Relaxed structures from a DFT study of these cases:
- (dimethylamino)dimethyl(3,3,3-trifluoropropyl)silane adsorbed on amorphous Al2O3 with 7.2 OH per nm²
- the reaction O-H* + SiMe2(C2H4CF3)(NMe2) → O-SiMe2(C2H4CF3)* + HNMe2 (SiMe2(C2H4CF3)(NMe2) = (dimethylamino)dimethyl(3,3,3-trifluoropropyl)silane) on amorphous Al2O3 with 7.2 OH per nm²
- the reaction SiMe2(C2H4CF3)(NMe2) → SiMe2(C2H4CF3)* + NMe2* (SiMe2(C2H4CF3)(NMe2) = (dimethylamino)dimethyl(3,3,3-trifluoropropyl)silane) on amorphous Al2O3 with 7.2 OH per nm²

They can include metastable forms and reference structures, such as a clean host or a free molecule. Learned potentials proposed many of the starting structures, and made any amorphous part.

A slab (Al36C5F3H23O61Si), relaxed in r2SCAN+rVV10 with the first 52 atoms held:
129
Lattice="10.3634 0 0 -0.0736 10.699 0 0 0 35" pbc="T T F"
H 0.559 4.656 6
H 9.607 0.713 6.198
H 5.632 10.403 6.731
O 0.467 5.129 6.828
O 9.748 10.666 6.761
H 9.216 6.821 7.071
O 5.081 10.394 7.52
H 5.85 3.325 7.611
H 1.074 0.032 7.696
O 8.667 6.339 7.703
O 9.895 2.857 7.856
O 7.309 9.059 7.923
O 7.394 1.112 8.008
O 5.21 2.731 8.013
O 2.407 3.369 8.13
Al 9.449 4.684 8.081
Al 1.776 5.05 8.104
O 2.843 6.349 8.106
Al 8.641 10.293 8.097
O 1.708 0.529 8.281
Al 1.059 2.227 8.485
Al 5.694 1.061 8.626
O 7.882 4.029 8.639
O 9.609 8.793 8.656
Al 8.473 2.212 8.85
Al 5.698 9.097 8.78
Al 8.071 7.672 8.858
O 3.776 9.044 9.201
Al 3.864 3.176 9.336
O 0.419 4.942 9.326
O 9.387 0.712 9.424
Al 3.141 7.388 9.432
O 4.031 1.361 9.509
O 6.329 7.542 9.528
Al 2.936 10.63 9.5
O 5.972 10.427 9.972
Al 6.879 4.149 10.114
O 0.801 2.328 10.245
O 5.134 4.168 10.174
Al 10.305 8.272 10.16
O 1.593 7.613 10.329
O 9.011 7.104 10.36
O 7.605 2.534 10.503
O 2.728 4.054 10.619
Al 0.226 0.58 10.739
O 4.096 6.629 10.674
Al 0.954 4.024 10.782
O 1.936 10.629 10.955
O 7.274 5.504 11.122
Al 5.875 6.843 11.183
O 9.971 9.604 11.252
Al 4.009 4.947 11.604
Al 5.889 10.128 11.645
Al 8.891 5.933 11.712
O 10.046 4.538 11.952
Al 8.027 1.817 12.084
Al 1.989 7.263 12.079
O 9.752 1.331 12.208
O 6.367 8.453 12.197
O 4.394 10.543 12.509
O 6.894 0.561 12.577
O 2.473 5.644 12.564
O 5.234 5.969 12.617
O 0.263 7.413 12.658
Al 2.556 10.399 12.687
O 4.524 3.557 12.752
Al 10.098 9.12 12.897
O 2.732 8.538 13.05
O 7.668 3.131 13.181
O 2.316 1.429 13.329
O 8.598 5.907 13.532
O 0.879 10.227 13.535
Al 0.403 1.208 13.707
Al 3.507 2.59 13.831
Al 6.028 3.344 13.753
Al 9.624 4.331 13.816
Al 7.064 8.502 13.876
O 8.812 8.62 13.951
Al 5.353 0.236 14.055
O 0.302 2.908 14.349
Al 2.26 5.35 14.308
Al 5.133 6.147 14.32
Al 9.962 7.013 14.443
O 5.096 1.922 14.499
O 0.536 5.478 14.525
H 1.233 3.252 14.653
O 2.648 3.742 14.805
O 6.488 7.15 14.818
O 6.635 9.999 14.797
O 9.385 0.932 14.907
O 6.043 4.712 14.893
O 3.489 6.572 14.855
Al 2.847 8.328 14.919
O 3.896 9.98 14.909
Al 7.633 5.63 15.181
O 0.993 8.022 15.152
O 8.626 4.096 15.386
Al 8.083 10.619 15.654
Al 9.163 2.476 15.908
O 8.902 6.743 15.93
H 3.897 10.031 15.883
H 0.891 8.233 16.09
H 8.632 7.59 16.346
O 7.701 1.434 16.598
O 2.972 8.591 16.69
O 8.55 9.352 16.752
H 5.549 3.645 16.902
H 3.226 7.854 17.244
H 4.735 1.072 17.261
O 10.155 2.492 17.317
H 0.443 3.185 17.423
F 6.876 5.83 17.388
F 4.707 6.007 17.42
H 9.106 9.587 17.497
H 5.446 10.222 17.63
C 5.383 0.553 17.974
C 5.628 3.893 17.963
C 5.731 5.382 18.028
Si 7.023 1.42 18.133
H 4.681 3.618 18.432
H 7.751 3.712 18.378
C 6.814 3.208 18.639
H 4.853 0.503 18.928
H 9.179 0.888 19.184
F 5.812 5.867 19.272
H 8.004 10.185 19.283
C 8.145 0.574 19.351
H 6.723 3.28 19.726
H 7.873 0.852 20.373

A slab (Al36H14O61), relaxed in r2SCAN+rVV10 with the first 52 atoms held:
111
Lattice="10.3634 0 0 -0.0736 10.699 0 0 0 35" pbc="T T F"
H 0.559 4.656 6
H 9.607 0.713 6.198
H 5.632 10.403 6.731
O 0.467 5.129 6.828
O 9.748 10.666 6.761
H 9.216 6.821 7.071
O 5.081 10.394 7.52
H 5.85 3.325 7.611
H 1.074 0.032 7.696
O 8.667 6.339 7.703
O 9.895 2.857 7.856
O 7.309 9.059 7.923
O 7.394 1.112 8.008
O 5.21 2.731 8.013
O 2.407 3.369 8.13
Al 9.449 4.684 8.081
Al 1.776 5.05 8.104
O 2.843 6.349 8.106
Al 8.641 10.293 8.097
O 1.708 0.529 8.281
Al 1.059 2.227 8.485
Al 5.694 1.061 8.626
O 7.882 4.029 8.639
O 9.609 8.793 8.656
Al 8.473 2.212 8.85
Al 5.698 9.097 8.78
Al 8.071 7.672 8.858
O 3.776 9.044 9.201
Al 3.864 3.176 9.336
O 0.419 4.942 9.326
O 9.387 0.712 9.424
Al 3.141 7.388 9.432
O 4.031 1.361 9.509
O 6.329 7.542 9.528
Al 2.936 10.63 9.5
O 5.972 10.427 9.972
Al 6.879 4.149 10.114
O 0.801 2.328 10.245
O 5.134 4.168 10.174
Al 10.305 8.272 10.16
O 1.593 7.613 10.329
O 9.011 7.104 10.36
O 7.605 2.534 10.503
O 2.728 4.054 10.619
Al 0.226 0.58 10.739
O 4.096 6.629 10.674
Al 0.954 4.024 10.782
O 1.936 10.629 10.955
O 7.274 5.504 11.122
Al 5.875 6.843 11.183
O 9.971 9.604 11.252
Al 4.009 4.947 11.604
Al 5.877 10.121 11.641
Al 8.894 5.927 11.705
O 10.07 4.554 11.959
Al 8.004 1.816 12.093
Al 1.991 7.278 12.08
O 9.727 1.318 12.2
O 6.366 8.452 12.193
O 4.379 10.545 12.5
O 6.87 0.553 12.584
O 2.477 5.653 12.566
O 5.235 5.974 12.619
O 0.283 7.435 12.672
Al 2.544 10.401 12.686
O 4.49 3.603 12.81
Al 10.098 9.139 12.902
O 2.748 8.532 13.067
O 7.601 3.119 13.176
O 2.297 1.443 13.296
O 8.628 5.929 13.514
O 0.887 10.241 13.526
Al 0.369 1.227 13.716
Al 3.503 2.55 13.796
Al 6.011 3.341 13.812
Al 9.706 4.348 13.835
Al 7.071 8.513 13.871
Al 5.356 0.233 14.04
O 8.819 8.612 13.955
Al 2.26 5.395 14.296
Al 5.145 6.152 14.322
O 0.226 2.89 14.37
O 5.054 1.911 14.497
Al 9.956 7.051 14.458
O 0.561 5.526 14.555
H 1.608 3.336 14.821
O 2.575 3.713 14.801
O 6.5 7.15 14.802
O 6.615 9.986 14.792
O 9.401 0.846 14.924
O 6.038 4.725 14.933
O 3.5 6.551 14.883
Al 2.853 8.345 14.935
O 3.882 9.999 14.908
Al 7.655 5.631 15.1
O 0.994 8.053 15.177
O 8.65 4.156 15.354
Al 8.024 10.662 15.683
Al 9.236 2.508 15.781
O 8.861 6.76 15.945
H 3.904 10.065 15.88
H 0.857 8.343 16.088
O 7.6 1.6 16.298
H 8.566 7.603 16.348
O 3.036 8.593 16.691
O 8.419 9.422 16.834
H 7.07 1.841 17.057
O 10.108 2.419 17.267
H 3.086 7.844 17.282
H 0.2 3.185 17.612
H 8.959 9.661 17.589

A slab (Al36C7F3H30NO61Si), relaxed in r2SCAN+rVV10 with the first 52 atoms held:
139
Lattice="10.3634 0 0 -0.0736 10.699 0 0 0 35" pbc="T T F"
H 0.559 4.656 6
H 9.607 0.713 6.198
H 5.632 10.403 6.731
O 0.467 5.129 6.828
O 9.748 10.666 6.761
H 9.216 6.821 7.071
O 5.081 10.394 7.52
H 5.85 3.325 7.611
H 1.074 0.032 7.696
O 8.667 6.339 7.703
O 9.895 2.857 7.856
O 7.309 9.059 7.923
O 7.394 1.112 8.008
O 5.21 2.731 8.013
O 2.407 3.369 8.13
Al 9.449 4.684 8.081
Al 1.776 5.05 8.104
O 2.843 6.349 8.106
Al 8.641 10.293 8.097
O 1.708 0.529 8.281
Al 1.059 2.227 8.485
Al 5.694 1.061 8.626
O 7.882 4.029 8.639
O 9.609 8.793 8.656
Al 8.473 2.212 8.85
Al 5.698 9.097 8.78
Al 8.071 7.672 8.858
O 3.776 9.044 9.201
Al 3.864 3.176 9.336
O 0.419 4.942 9.326
O 9.387 0.712 9.424
Al 3.141 7.388 9.432
O 4.031 1.361 9.509
O 6.329 7.542 9.528
Al 2.936 10.63 9.5
O 5.972 10.427 9.972
Al 6.879 4.149 10.114
O 0.801 2.328 10.245
O 5.134 4.168 10.174
Al 10.305 8.272 10.16
O 1.593 7.613 10.329
O 9.011 7.104 10.36
O 7.605 2.534 10.503
O 2.728 4.054 10.619
Al 0.226 0.58 10.739
O 4.096 6.629 10.674
Al 0.954 4.024 10.782
O 1.936 10.629 10.955
O 7.274 5.504 11.122
Al 5.875 6.843 11.183
O 9.971 9.604 11.252
Al 4.009 4.947 11.604
Al 5.916 10.102 11.641
Al 8.891 5.933 11.72
O 10.057 4.552 11.958
Al 8.02 1.833 12.09
Al 2.019 7.29 12.067
O 9.724 1.304 12.208
O 6.401 8.42 12.219
O 4.393 10.544 12.449
O 6.878 0.574 12.584
O 2.47 5.654 12.555
O 5.245 5.966 12.617
O 0.333 7.486 12.685
Al 2.554 10.407 12.684
O 4.482 3.571 12.758
Al 10.103 9.16 12.91
O 2.815 8.536 13.026
O 7.639 3.131 13.203
O 2.267 1.469 13.277
O 8.693 6.034 13.519
O 0.901 10.253 13.521
Al 0.367 1.242 13.72
Al 5.998 3.303 13.75
Al 3.493 2.55 13.773
Al 9.587 4.415 13.871
Al 7.101 8.382 13.907
Al 5.344 0.221 13.987
O 8.854 8.635 14.041
Al 2.247 5.395 14.28
Al 5.167 6.093 14.318
O 0.098 2.905 14.376
Al 10.007 7.063 14.426
O 5.042 1.89 14.457
O 0.552 5.528 14.588
O 6.56 9.906 14.725
H 1.603 3.353 14.845
O 2.552 3.708 14.773
O 3.523 6.523 14.841
O 3.8 10.09 14.835
O 5.879 4.595 14.926
O 6.556 7.033 14.911
Al 2.951 8.333 14.874
O 9.456 0.777 14.991
O 1.123 8.078 15.131
O 8.6 4.217 15.45
Al 7.972 10.637 15.579
Al 7.319 5.416 15.701
Al 9.187 2.505 15.757
H 3.82 10.184 15.802
H 0.946 8.429 16.012
O 7.517 1.592 16.12
O 9.292 7.1 16.298
H 8.792 7.984 16.423
O 3.343 8.526 16.607
H 6.813 1.918 16.684
H 1.763 5.832 16.843
O 8.233 9.422 16.83
H 3.526 7.735 17.114
O 9.97 2.616 17.292
H 0.553 4.618 17.293
N 6.844 5.556 17.444
H 5.922 7.439 17.367
H 7.474 9.234 17.388
C 1.048 5.541 17.615
H 0.086 1.898 17.7
F 3.412 4.037 17.67
H 4.802 6.118 17.719
H 1.485 8.8 17.713
Si 10.142 6.891 17.82
H 5.893 3.699 17.933
C 5.835 6.482 17.89
H 7.682 3.712 18.008
C 6.781 4.309 18.181
H 10.212 9.339 18.19
C 0.574 8.528 18.254
C 2.723 4.085 18.829
F 2.047 2.923 18.923
C 1.818 5.291 18.914
H 5.913 6.673 18.973
H 2.455 6.141 19.173
C 9.023 6.509 19.246
H 6.722 4.492 19.264
H 8.713 5.467 19.267
H 8.126 7.126 19.252
H 0.874 8.449 19.304
F 3.634 4.082 19.828
H 1.153 5.108 19.762
H 9.582 6.73 20.161
